Relaxed surfaces of Ni2Pt3Mn (P4/mmm)

Miller indices refer to the conventional cell with roughly a = 3.9 Å, c = 11.0 Å. A slab's termination, or an adsorbate's site, needn't be the most stable one. Unless it was free, the lattice is the bulk crystal's, which may come from another functional.

A (113) slab (16 Mn, 32 Ni and 48 Pt atoms, net moment 21.3 μB), relaxed in r2SCAN:
96
Lattice="5.4609 0 0 0 27.3702 0 0 0 20.9174" pbc="T T F"
Mn 2.73 7.817 7.073
Mn 0 12.435 7.099
Mn 0 21.5 7.076
Mn 2.73 26.116 7.118
Ni 0 3.289 7.196
Ni 2.73 3.274 7.221
Pt 1.365 5.546 7.193
Pt 4.096 5.546 7.193
Ni 0 7.812 7.234
Pt 1.362 10.161 7.204
Pt 4.098 10.161 7.204
Ni 2.73 12.422 7.229
Pt 1.372 14.754 7.24
Pt 4.088 14.754 7.24
Ni 2.73 16.945 7.211
Ni 0 16.951 7.234
Pt 1.373 19.213 7.188
Pt 4.088 19.213 7.188
Ni 2.73 21.496 7.239
Pt 1.369 23.843 7.202
Pt 4.092 23.843 7.202
Pt 1.352 1.093 7.285
Pt 4.109 1.093 7.285
Ni 0 26.112 7.254
Ni 2.73 6.187 9.346
Ni 0 10.764 9.347
Ni 0 15.317 9.326
Ni 0 19.87 9.347
Ni 0 1.617 9.397
Ni 2.73 1.628 9.38
Pt 1.361 3.875 9.379
Pt 4.1 3.875 9.379
Mn 0 6.159 9.371
Pt 1.37 8.443 9.354
Pt 4.091 8.443 9.354
Mn 2.73 10.755 9.365
Pt 1.359 13.055 9.387
Pt 4.101 13.055 9.387
Ni 2.73 15.323 9.371
Pt 1.362 17.571 9.376
Pt 4.099 17.571 9.376
Mn 2.73 19.847 9.36
Pt 1.359 22.129 9.356
Pt 4.102 22.129 9.356
Mn 0 24.437 9.353
Ni 2.73 24.44 9.363
Pt 1.366 26.734 9.41
Pt 4.095 26.734 9.41
Pt 1.359 2.264 11.53
Pt 4.101 2.264 11.53
Mn 0 9.161 11.547
Pt 1.361 11.445 11.539
Pt 4.1 11.445 11.539
Ni 0 13.703 11.52
Ni 2.73 13.691 11.538
Pt 1.366 15.956 11.507
Pt 4.095 15.956 11.507
Pt 1.362 25.119 11.542
Pt 4.099 25.119 11.542
Ni 2.73 27.367 11.546
Ni 0 0.003 11.591
Ni 0 4.555 11.57
Mn 2.73 4.565 11.553
Pt 1.37 6.876 11.563
Pt 4.091 6.876 11.563
Ni 2.73 9.132 11.572
Ni 2.73 18.25 11.554
Mn 0 18.253 11.565
Pt 1.359 20.56 11.561
Pt 4.102 20.56 11.561
Ni 0 22.82 11.571
Mn 2.73 22.842 11.557
Pt 1.352 14.226 13.633
Pt 4.109 14.226 13.633
Pt 1.372 0.565 13.677
Pt 4.088 0.565 13.677
Ni 2.73 2.897 13.689
Pt 1.362 5.158 13.713
Pt 4.098 5.158 13.713
Ni 0 7.507 13.684
Pt 1.365 9.774 13.724
Pt 4.096 9.774 13.724
Ni 0 12.03 13.721
Ni 2.73 12.046 13.696
Ni 0 16.577 13.663
Pt 1.369 18.847 13.716
Pt 4.092 18.847 13.716
Ni 2.73 21.193 13.678
Pt 1.373 23.477 13.729
Pt 4.088 23.477 13.729
Ni 0 25.739 13.683
Ni 2.73 25.744 13.706
Mn 0 2.885 13.819
Mn 2.73 7.503 13.845
Mn 2.73 16.574 13.8
Mn 0 21.189 13.841

A (113) slab with O added as an adsorbate (16 Mn, 32 Ni, 1 O and 48 Pt atoms, net moment 22.3 μB), relaxed in r2SCAN with the first 48 atoms held:
97
Lattice="5.4609 0 0 0 27.3702 0 0 0 20.9174" pbc="T T F"
Mn 2.73 7.817 5.823
Mn 0 12.435 5.849
Mn 0 21.5 5.826
Ni 0 3.289 5.946
Pt 1.365 5.546 5.943
Pt 4.096 5.546 5.943
Pt 1.373 19.213 5.938
Pt 4.088 19.213 5.938
Mn 2.73 26.116 5.868
Pt 1.352 1.093 6.035
Pt 4.109 1.093 6.035
Ni 2.73 3.274 5.971
Ni 0 7.812 5.984
Pt 1.362 10.161 5.954
Pt 4.098 10.161 5.954
Ni 2.73 12.422 5.979
Pt 1.372 14.754 5.99
Pt 4.088 14.754 5.99
Ni 2.73 16.945 5.961
Ni 0 16.951 5.984
Ni 2.73 21.496 5.989
Pt 1.369 23.843 5.952
Pt 4.092 23.843 5.952
Ni 0 26.112 6.004
Ni 0 1.617 8.147
Ni 2.73 1.628 8.13
Pt 1.361 3.875 8.129
Pt 4.1 3.875 8.129
Mn 0 6.159 8.121
Ni 2.73 6.187 8.096
Pt 1.37 8.443 8.104
Pt 4.091 8.443 8.104
Ni 0 10.764 8.097
Mn 2.73 10.755 8.115
Pt 1.359 13.055 8.137
Pt 4.101 13.055 8.137
Ni 0 15.317 8.076
Ni 2.73 15.323 8.121
Pt 1.362 17.571 8.126
Pt 4.099 17.571 8.126
Mn 2.73 19.847 8.11
Ni 0 19.87 8.097
Pt 1.359 22.129 8.106
Pt 4.102 22.129 8.106
Mn 0 24.437 8.103
Ni 2.73 24.44 8.113
Pt 1.366 26.734 8.16
Pt 4.095 26.734 8.16
Pt 1.359 2.252 10.279
Pt 4.102 2.252 10.28
Ni 0.001 4.542 10.32
Mn 2.731 4.549 10.303
Pt 1.372 6.859 10.314
Pt 4.09 6.861 10.314
Mn 0.005 9.144 10.296
Ni 2.732 9.114 10.322
Pt 1.366 11.425 10.29
Pt 4.108 11.427 10.286
Ni 0.005 13.693 10.253
Ni 2.742 13.676 10.266
Pt 1.367 15.939 10.27
Pt 4.099 15.962 10.291
Mn 0.011 18.238 10.318
Ni 2.729 18.247 10.299
Pt 1.35 20.548 10.317
Pt 4.098 20.546 10.306
Mn 2.727 22.832 10.309
Ni 5.459 22.812 10.321
Pt 1.362 25.112 10.293
Pt 4.097 25.113 10.293
Ni 2.729 27.359 10.294
Ni 5.46 27.363 10.34
Pt 1.372 0.545 12.427
Pt 4.087 0.543 12.426
Ni 2.731 2.866 12.442
Ni 0.001 7.46 12.436
Pt 1.373 14.106 12.354
Pt 4.124 14.147 12.367
Pt 4.09 18.836 12.44
Ni 2.733 21.196 12.436
Ni 5.458 25.724 12.442
Pt 1.363 5.123 12.462
Pt 4.098 5.123 12.462
Pt 1.368 9.717 12.473
Pt 4.103 9.715 12.471
Ni 2.761 11.972 12.452
Ni 5.452 11.952 12.486
Ni 5.439 16.454 12.5
Pt 1.377 18.953 12.483
Pt 1.368 23.475 12.479
Pt 4.081 23.473 12.478
Ni 2.73 25.732 12.462
Mn 5.46 2.853 12.573
Mn 2.731 7.459 12.604
Mn 2.76 16.48 12.601
Mn 5.448 21.204 12.579
O 1.308 17.205 13.564

A (100) slab (12 Mn, 24 Ni and 36 Pt atoms, net moment 15.3 μB), relaxed in r2SCAN with the first 24 atoms held:
72
Lattice="3.8614 0 0 0 21.9257 0 0 0 23.9336" pbc="T T F"
Ni 0 0.018 11.001
Pt 1.931 1.776 11.001
Mn 0 3.625 11.001
Pt 1.931 5.481 11.001
Mn 0 7.338 11.001
Pt 1.931 9.187 11.001
Ni 0 10.945 11.001
Pt 1.931 12.727 11.001
Mn 0 14.593 11.001
Pt 1.931 16.444 11.001
Mn 0 18.296 11.001
Pt 1.931 20.162 11.001
Pt 0 1.776 12.932
Ni 1.931 3.633 12.932
Pt 0 5.481 12.932
Ni 1.931 7.33 12.932
Pt 0 9.187 12.932
Ni 1.931 10.968 12.932
Pt 0 12.727 12.932
Ni 1.931 14.592 12.932
Pt 0 16.444 12.932
Ni 1.931 18.296 12.932
Pt 0 20.162 12.932
Ni 1.931 21.92 12.932
Mn 0 3.605 7.054
Mn 0 7.358 7.054
Mn 0 14.559 7.083
Mn 0 18.329 7.083
Ni 0 0.015 7.22
Pt 1.931 1.751 7.17
Pt 1.931 5.481 7.175
Pt 1.931 9.212 7.17
Ni 0 10.947 7.22
Pt 1.931 12.687 7.203
Pt 1.931 16.444 7.184
Pt 1.931 20.201 7.203
Ni 1.931 3.637 9.047
Ni 1.931 7.326 9.047
Ni 1.931 0.002 9.092
Pt 0 1.804 9.062
Pt 0 5.481 9.064
Pt 0 9.158 9.062
Ni 1.931 10.961 9.092
Pt 0 12.722 9.081
Ni 1.931 14.583 9.056
Pt 0 16.444 9.065
Ni 1.931 18.306 9.056
Pt 0 20.166 9.081
Pt 1.931 5.481 14.849
Pt 1.931 12.766 14.841
Pt 1.931 20.122 14.841
Ni 0 0.014 14.923
Pt 1.931 1.791 14.871
Mn 0 3.626 14.876
Mn 0 7.337 14.876
Pt 1.931 9.172 14.871
Ni 0 10.949 14.923
Mn 0 14.594 14.87
Pt 1.931 16.444 14.854
Mn 0 18.295 14.87
Ni 1.931 0.005 16.689
Ni 1.931 3.641 16.694
Pt 0 5.481 16.75
Ni 1.931 7.322 16.694
Ni 1.931 10.958 16.689
Ni 1.931 14.584 16.698
Ni 1.931 18.305 16.698
Pt 0 1.778 16.785
Pt 0 9.185 16.785
Pt 0 12.78 16.755
Pt 0 16.444 16.764
Pt 0 20.108 16.755

A (001) slab (4 Mn, 8 Ni and 12 Pt atoms, net moment 5.6 μB), relaxed in r2SCAN with the first 12 atoms held:
24
Lattice="3.8614 0 0 0 3.8614 0 0 0 34.4472" pbc="T T F"
Pt 1.931 0 12.627
Pt 0 1.931 12.627
Mn 0 0 14.483
Ni 1.931 1.931 14.475
Pt 1.931 0 16.333
Pt 0 1.931 16.333
Ni 0 0 18.091
Ni 1.931 1.931 18.114
Pt 1.931 0 19.873
Pt 0 1.931 19.873
Mn 0 0 21.738
Ni 1.931 1.931 21.738
Ni 0 0 7.239
Ni 1.931 1.931 7.247
Pt 1.931 0 8.908
Pt 0 1.931 8.908
Mn 0 0 10.773
Ni 1.931 1.931 10.787
Pt 1.931 0 23.589
Pt 0 1.931 23.589
Ni 1.931 1.931 25.442
Mn 0 0 25.468
Pt 1.931 0 27.239
Pt 0 1.931 27.239

A (111) slab (16 Mn, 32 Ni and 48 Pt atoms, net moment 21.2 μB), relaxed in r2SCAN with the first 60 atoms held:
96
Lattice="5.4609 0 0 0 22.5955 0 0 0 29.3022" pbc="T T F"
Pt 1.365 0.073 11.545
Pt 4.096 0.073 11.545
Pt 1.365 11.36 11.542
Pt 4.096 11.36 11.542
Ni 0 17.094 11.563
Mn 2.73 17.094 11.563
Pt 1.365 3.669 12.44
Pt 4.096 3.669 12.44
Ni 0 9.301 12.436
Ni 2.73 9.324 12.442
Pt 1.365 14.967 12.44
Pt 4.096 14.967 12.44
Ni 0 20.61 12.439
Ni 2.73 20.633 12.445
Ni 0 1.546 13.318
Mn 2.73 1.538 13.316
Pt 1.365 7.265 13.336
Pt 4.096 7.265 13.336
Mn 0 12.84 13.318
Ni 2.73 12.84 13.318
Pt 1.365 18.574 13.339
Pt 4.096 18.574 13.339
Ni 0 5.133 14.212
Mn 2.73 5.14 14.214
Pt 1.365 10.7 14.191
Pt 4.096 10.7 14.191
Mn 0 16.434 14.213
Ni 2.73 16.434 14.213
Pt 1.365 22.009 14.194
Pt 4.096 22.009 14.194
Pt 1.365 3.009 15.09
Pt 4.096 3.009 15.09
Ni 2.73 8.641 15.086
Ni 0 8.664 15.091
Pt 1.365 14.307 15.09
Pt 4.096 14.307 15.09
Ni 0 19.973 15.094
Ni 2.73 19.951 15.089
Mn 0 0.878 15.966
Ni 2.73 0.886 15.968
Pt 1.365 6.605 15.985
Pt 4.096 6.605 15.985
Ni 0 12.18 15.967
Mn 2.73 12.18 15.967
Pt 1.365 17.914 15.988
Pt 4.096 17.914 15.988
Pt 1.365 10.04 16.841
Pt 4.096 10.04 16.841
Pt 1.365 21.349 16.844
Pt 4.096 21.349 16.844
Mn 0 4.481 16.863
Ni 2.73 4.473 16.861
Ni 0 15.774 16.862
Mn 2.73 15.774 16.862
Pt 1.365 2.349 17.739
Pt 4.096 2.349 17.739
Ni 0 7.981 17.735
Ni 2.73 8.004 17.741
Pt 1.365 13.647 17.739
Pt 4.096 13.647 17.739
Ni 0 21.832 7.434
Ni 2.73 21.829 7.436
Pt 1.371 19.779 8.088
Pt 4.09 19.779 8.088
Pt 1.377 0.755 8.95
Pt 4.084 0.755 8.95
Mn 0 17.666 8.864
Ni 2.73 17.721 9
Ni 0 21.275 9.73
Pt 1.363 15.641 9.821
Pt 4.098 15.641 9.821
Ni 2.73 21.253 9.803
Mn 2.73 13.445 10.616
Ni 2.73 2.203 10.748
Mn 0 2.275 10.666
Pt 1.357 19.222 10.731
Pt 4.104 19.222 10.731
Ni 0 13.5 10.75
Ni 0 0.248 18.53
Mn 2.73 0.134 18.621
Pt 1.37 5.943 18.599
Pt 4.091 5.943 18.599
Ni 2.73 11.515 18.551
Mn 0 11.566 18.669
Ni 0 3.822 19.494
Mn 2.73 3.818 19.478
Pt 1.375 9.341 19.462
Pt 4.086 9.341 19.462
Ni 0 7.365 20.347
Pt 1.363 1.682 20.352
Pt 4.097 1.682 20.352
Ni 2.73 7.362 20.373
Pt 1.362 5.298 21.237
Pt 4.098 5.298 21.237
Ni 2.73 3.217 21.889
Mn 0 3.193 22.036

A (110) slab (16 Mn, 32 Ni and 48 Pt atoms, net moment 20.1 μB), relaxed in r2SCAN with the first 36 atoms held:
96
Lattice="5.4609 0 0 0 21.9257 0 0 0 27.9322" pbc="T T F"
Ni 0 0.018 12.601
Mn 0 3.625 12.601
Ni 2.73 3.633 12.601
Mn 0 7.338 12.601
Ni 2.73 7.33 12.601
Ni 0 10.945 12.601
Ni 2.73 10.968 12.601
Mn 0 14.593 12.601
Ni 2.73 14.592 12.601
Mn 0 18.296 12.601
Ni 2.73 18.296 12.601
Ni 2.73 21.92 12.601
Pt 1.365 1.776 13.966
Pt 4.096 1.776 13.966
Pt 1.365 5.481 13.966
Pt 4.096 5.481 13.966
Pt 1.365 9.187 13.966
Pt 4.096 9.187 13.966
Pt 1.365 12.727 13.966
Pt 4.096 12.727 13.966
Pt 1.365 16.444 13.966
Pt 4.096 16.444 13.966
Pt 1.365 20.162 13.966
Pt 4.096 20.162 13.966
Ni 2.73 0.018 15.331
Ni 0 3.633 15.331
Mn 2.73 3.625 15.331
Ni 0 7.33 15.331
Mn 2.73 7.338 15.331
Ni 2.73 10.945 15.331
Ni 0 10.968 15.331
Ni 0 14.592 15.331
Mn 2.73 14.593 15.331
Ni 0 18.296 15.331
Mn 2.73 18.296 15.331
Ni 0 21.92 15.331
Ni 0 21.862 7.413
Ni 2.73 21.863 7.415
Pt 1.354 1.754 8.525
Pt 4.107 1.754 8.525
Pt 1.345 5.491 8.58
Pt 4.116 5.491 8.58
Pt 1.356 20.065 8.582
Pt 4.105 20.065 8.582
Mn 2.73 3.631 9.81
Mn 2.73 7.372 9.78
Mn 2.73 18.214 9.841
Ni 0 0 9.908
Ni 2.73 0.008 9.852
Ni 0 3.641 9.858
Ni 0 7.287 9.905
Ni 0 18.293 9.968
Ni 2.73 10.937 10.083
Ni 0 10.961 10.099
Pt 1.363 9.103 11.158
Pt 4.097 9.103 11.158
Pt 1.371 16.476 11.242
Pt 4.089 16.476 11.242
Pt 1.37 1.834 11.257
Pt 4.091 1.834 11.257
Pt 1.372 5.474 11.265
Pt 4.089 5.474 11.265
Pt 1.381 12.721 11.262
Pt 4.08 12.721 11.262
Pt 1.375 20.175 11.275
Pt 4.086 20.175 11.275
Pt 1.36 1.764 16.703
Pt 4.101 1.764 16.703
Pt 1.355 9.167 16.67
Pt 4.106 9.167 16.67
Pt 1.365 12.689 16.669
Pt 4.095 12.689 16.669
Pt 1.36 16.454 16.665
Pt 4.101 16.454 16.665
Pt 1.373 20.147 16.693
Pt 4.088 20.147 16.693
Pt 1.366 5.511 16.769
Pt 4.095 5.511 16.769
Ni 2.73 3.617 17.82
Mn 0 3.61 17.956
Ni 2.73 7.348 18.031
Mn 0 14.591 18.015
Ni 2.73 14.582 18.03
Ni 2.73 18.284 17.961
Mn 0 7.287 18.134
Ni 0 10.969 18.105
Ni 2.73 10.998 18.07
Mn 0 18.379 18.079
Pt 1.377 9.186 19.329
Pt 4.084 9.186 19.329
Pt 1.366 12.781 19.416
Pt 4.095 12.781 19.416
Pt 1.37 16.469 19.369
Pt 4.091 16.469 19.369
Ni 0 14.632 20.521
Mn 2.73 14.629 20.675

A (103) slab (16 Mn, 32 Ni and 48 Pt atoms, net moment 21 μB), relaxed in r2SCAN with the first 48 atoms held:
96
Lattice="3.8614 0 0 0 31.8986 0 0 0 23.6612" pbc="T T F"
Pt 0 5.428 9.803
Mn 0 8.101 9.819
Pt 0 10.779 9.84
Ni 0 18.742 9.827
Pt 0 21.369 9.794
Mn 0 24.054 9.822
Pt 0 26.729 9.84
Pt 0 0.19 9.886
Ni 0 2.817 9.853
Mn 0 13.458 9.861
Pt 0 16.131 9.877
Mn 0 29.404 9.858
Pt 1.931 4.025 11.13
Pt 1.931 19.966 11.121
Ni 1.931 22.651 11.149
Ni 1.931 1.398 11.163
Ni 1.931 6.704 11.152
Pt 1.931 9.377 11.167
Ni 1.931 12.05 11.183
Pt 1.931 14.729 11.204
Ni 1.931 17.355 11.171
Pt 1.931 25.326 11.167
Ni 1.931 28.001 11.185
Pt 1.931 30.686 11.213
Pt 0 18.564 12.448
Ni 0 0.012 12.507
Pt 0 2.623 12.457
Mn 0 5.296 12.473
Pt 0 7.975 12.494
Mn 0 10.653 12.515
Pt 0 13.326 12.531
Ni 0 15.937 12.481
Mn 0 21.249 12.476
Pt 0 23.924 12.494
Mn 0 26.599 12.512
Pt 0 29.284 12.54
Pt 1.931 1.221 13.784
Ni 1.931 3.899 13.806
Pt 1.931 6.572 13.821
Ni 1.931 9.245 13.837
Ni 1.931 14.551 13.825
Pt 1.931 17.162 13.775
Ni 1.931 19.846 13.803
Pt 1.931 22.522 13.821
Ni 1.931 25.197 13.839
Ni 1.931 30.492 13.817
Pt 1.931 11.924 13.859
Pt 1.931 27.881 13.867
Mn 0 0.293 7.235
Pt 0 8.281 7.248
Mn 0 10.864 7.176
Mn 0 16.236 7.224
Mn 0 26.796 7.181
Pt 0 3.012 7.34
Ni 0 5.523 7.318
Pt 0 13.652 7.304
Pt 0 18.975 7.324
Ni 0 21.489 7.283
Pt 0 24.196 7.256
Pt 0 29.593 7.288
Ni 1.931 4.221 8.436
Pt 1.931 6.821 8.415
Pt 1.931 12.156 8.435
Pt 1.931 22.755 8.428
Pt 1.931 28.111 8.432
Pt 1.931 1.577 8.519
Ni 1.931 9.499 8.458
Ni 1.931 14.858 8.489
Pt 1.931 17.52 8.498
Ni 1.931 20.152 8.454
Ni 1.931 25.442 8.458
Ni 1.931 30.809 8.494
Pt 0 15.781 15.138
Mn 0 2.488 15.16
Pt 0 5.182 15.192
Mn 0 7.848 15.199
Pt 0 10.532 15.243
Mn 0 18.447 15.161
Pt 0 21.146 15.211
Mn 0 23.815 15.197
Pt 0 26.497 15.215
Ni 0 29.107 15.245
Pt 0 31.745 15.213
Ni 0 13.11 15.25
Ni 1.931 6.437 16.346
Ni 1.931 11.841 16.333
Pt 1.931 14.384 16.317
Ni 1.931 17.047 16.314
Ni 1.931 27.751 16.347
Pt 1.931 30.279 16.347
Ni 1.931 1.064 16.378
Pt 1.931 3.683 16.358
Pt 1.931 9.024 16.403
Pt 1.931 19.646 16.374
Ni 1.931 22.405 16.352
Pt 1.931 25.003 16.407

A (102) slab (16 Mn, 32 Ni and 48 Pt atoms, net moment 21.3 μB), relaxed in r2SCAN with the first 36 atoms held:
96
Lattice="3.8614 0 0 0 26.8199 0 0 0 26.9045" pbc="T T F"
Ni 0 0.015 11.373
Pt 1.931 6.705 11.363
Ni 0 13.395 11.353
Pt 1.931 20.115 11.363
Ni 1.931 4.082 11.877
Pt 0 10.846 11.919
Ni 1.931 17.489 11.875
Pt 0 24.266 11.926
Pt 1.931 1.452 12.386
Mn 0 8.222 12.432
Pt 1.931 14.852 12.379
Mn 0 21.629 12.429
Pt 0 5.593 12.942
Ni 1.931 12.303 12.945
Pt 0 19.003 12.942
Ni 1.931 25.703 12.938
Mn 0 2.964 13.451
Pt 1.931 9.734 13.497
Mn 0 16.377 13.454
Pt 1.931 23.154 13.504
Pt 0 0.34 13.964
Ni 1.931 7.104 14.006
Pt 0 13.74 13.957
Ni 1.931 20.517 14.008
Pt 1.931 4.481 14.52
Ni 0 11.172 14.51
Pt 1.931 17.891 14.52
Ni 0 24.611 14.53
Ni 1.931 1.858 15.034
Ni 1.931 15.265 15.032
Pt 0 8.623 15.076
Pt 0 22.042 15.082
Pt 1.931 12.628 15.536
Pt 1.931 26.048 15.543
Mn 0 5.999 15.589
Mn 0 19.405 15.586
Mn 0 20.799 7.242
Pt 1.931 0.794 7.318
Pt 1.931 14.232 7.348
Pt 0 18.252 7.748
Pt 0 4.881 7.815
Ni 1.931 11.586 7.793
Ni 1.931 24.994 7.8
Ni 0 2.196 8.23
Ni 0 15.607 8.201
Pt 1.931 22.417 8.19
Pt 1.931 9.021 8.293
Pt 0 12.984 8.691
Ni 1.931 19.725 8.663
Pt 0 26.422 8.737
Ni 1.931 6.316 8.765
Pt 1.931 3.629 9.193
Pt 1.931 17.053 9.172
Mn 0 23.84 9.229
Mn 0 10.417 9.258
Pt 0 7.779 9.725
Ni 1.931 1.09 9.803
Ni 1.931 14.505 9.835
Pt 0 21.238 9.791
Mn 0 5.167 10.329
Mn 0 18.603 10.299
Pt 1.931 11.949 10.376
Pt 1.931 25.37 10.39
Pt 0 2.574 10.836
Pt 0 15.969 10.798
Ni 1.931 9.31 10.855
Ni 1.931 22.738 10.864
Pt 0 3.375 16.107
Ni 1.931 10.086 16.1
Pt 0 16.79 16.111
Ni 1.931 23.478 16.09
Mn 0 0.755 16.598
Pt 1.931 7.492 16.619
Mn 0 14.17 16.564
Pt 1.931 20.928 16.639
Pt 0 11.545 17.139
Pt 0 24.918 17.096
Ni 1.931 4.898 17.22
Ni 1.931 18.303 17.22
Pt 1.931 15.705 17.727
Pt 1.931 2.309 17.766
Ni 0 8.962 17.797
Ni 0 22.385 17.824
Pt 0 6.388 18.232
Ni 1.931 13.042 18.156
Pt 0 19.786 18.215
Ni 1.931 26.443 18.229
Pt 1.931 10.426 18.582
Mn 0 3.837 18.727
Mn 0 17.205 18.738
Pt 1.931 23.8 18.701
Ni 1.931 7.938 19.013
Pt 0 1.046 19.146
Pt 0 14.426 19.101
Ni 1.931 21.316 19.057
Mn 0 25.333 19.662

A (201) slab (12 Mn, 24 Ni and 36 Pt atoms, net moment 15.6 μB), relaxed in r2SCAN with the first 28 atoms held:
72
Lattice="3.8614 0 0 0 22.2631 0 0 0 25.3675" pbc="T T F"
Pt 1.931 4.729 10.622
Pt 0 15.86 10.622
Mn 0 6.557 10.944
Ni 1.931 17.684 10.943
Pt 1.931 8.378 11.264
Pt 0 19.521 11.266
Ni 0 10.109 11.569
Ni 1.931 21.253 11.571
Pt 0 0.744 11.88
Pt 1.931 11.864 11.878
Ni 1.931 2.573 12.203
Mn 0 13.702 12.202
Pt 0 4.394 12.523
Pt 1.931 15.525 12.523
Ni 1.931 6.214 12.844
Mn 0 17.349 12.844
Pt 0 8.043 13.166
Pt 1.931 19.186 13.168
Ni 1.931 9.798 13.475
Ni 0 20.941 13.477
Pt 1.931 0.409 13.782
Pt 0 11.529 13.78
Mn 0 2.231 14.103
Ni 1.931 13.367 14.103
Pt 1.931 4.059 14.425
Pt 0 15.19 14.425
Mn 0 5.887 14.747
Ni 1.931 17.014 14.746
Mn 0 7.243 7.255
Ni 1.931 18.444 7.364
Pt 1.931 9.057 7.534
Pt 0 20.216 7.552
Ni 0 10.777 7.781
Ni 1.931 21.946 7.797
Pt 0 1.439 8.086
Pt 1.931 12.45 8.13
Mn 0 14.357 8.354
Ni 1.931 3.237 8.49
Pt 0 5.047 8.697
Pt 1.931 16.244 8.683
Ni 1.931 6.82 8.97
Mn 0 17.995 9.003
Pt 0 8.705 9.402
Pt 1.931 19.864 9.41
Ni 1.931 10.457 9.712
Ni 0 21.634 9.676
Pt 1.931 1.109 9.975
Pt 0 12.234 9.988
Mn 0 2.899 10.297
Ni 1.931 14.056 10.255
Pt 1.931 7.671 15.08
Pt 0 18.811 15.08
Ni 1.931 20.591 15.333
Ni 0 9.412 15.43
Pt 1.931 11.206 15.64
Pt 0 0.086 15.672
Ni 1.931 1.911 16.008
Mn 0 13.022 15.959
Pt 0 3.788 16.329
Pt 1.931 14.895 16.342
Ni 1.931 5.554 16.644
Mn 0 16.713 16.789
Pt 1.931 18.605 16.932
Pt 0 7.369 16.969
Ni 1.931 9.13 17.172
Ni 0 20.284 17.206
Pt 0 10.903 17.534
Pt 1.931 21.966 17.534
Ni 1.931 12.656 17.762
Mn 0 1.519 17.93
Pt 1.931 3.338 18.106
Pt 0 14.301 18.148

A (101) slab (12 Mn, 24 Ni and 36 Pt atoms, net moment 16.5 μB), relaxed in r2SCAN with the first 28 atoms held:
72
Lattice="3.8614 0 0 0 23.246 0 0 0 25.2063" pbc="T T F"
Pt 0 4.529 10.782
Ni 0 10.323 10.776
Pt 0 16.152 10.782
Ni 0 21.98 10.788
Pt 1.931 0.392 11.372
Ni 1.931 6.272 11.396
Pt 1.931 12.004 11.368
Ni 1.931 17.898 11.397
Mn 0 2.136 11.986
Pt 0 8.024 12.013
Mn 0 13.764 11.988
Pt 0 19.658 12.017
Pt 1.931 3.887 12.603
Ni 1.931 9.704 12.605
Pt 1.931 15.51 12.603
Ni 1.931 21.316 12.601
Mn 0 5.638 13.22
Pt 0 11.363 13.189
Mn 0 17.257 13.218
Pt 0 22.997 13.193
Ni 1.931 1.502 13.81
Pt 1.931 7.382 13.834
Ni 1.931 13.122 13.809
Pt 1.931 19.016 13.838
Pt 0 3.246 14.424
Ni 0 9.04 14.418
Pt 0 14.869 14.424
Ni 0 20.697 14.43
Pt 0 17.604 7.238
Ni 0 23.206 7.424
Pt 1.931 1.662 7.8
Pt 1.931 13.282 7.838
Ni 1.931 19.146 7.932
Ni 1.931 7.598 7.972
Mn 0 3.442 8.289
Mn 0 15.049 8.272
Pt 0 9.283 8.399
Pt 0 20.877 8.366
Pt 1.931 5.227 8.939
Ni 1.931 22.559 8.852
Ni 1.931 10.942 8.953
Pt 1.931 16.788 8.954
Mn 0 6.902 9.525
Pt 0 1.074 9.602
Pt 0 12.61 9.565
Mn 0 18.541 9.631
Ni 1.931 2.831 10.16
Pt 1.931 8.677 10.224
Ni 1.931 14.405 10.156
Pt 1.931 20.35 10.213
Pt 1.931 10.687 14.982
Ni 1.931 16.601 15.049
Pt 1.931 22.326 14.985
Ni 1.931 4.952 15.051
Mn 0 0.847 15.589
Pt 0 6.688 15.615
Mn 0 12.51 15.634
Pt 0 18.426 15.644
Pt 1.931 2.609 16.26
Ni 1.931 8.472 16.344
Pt 1.931 14.162 16.268
Ni 1.931 20.084 16.255
Pt 0 10.145 16.83
Pt 0 21.765 16.823
Mn 0 15.975 16.853
Mn 0 4.329 17.021
Ni 1.931 0.236 17.317
Ni 1.931 11.812 17.266
Pt 1.931 17.707 17.348
Pt 1.931 6.145 17.425
Ni 0 7.827 17.784
Pt 0 1.764 17.98
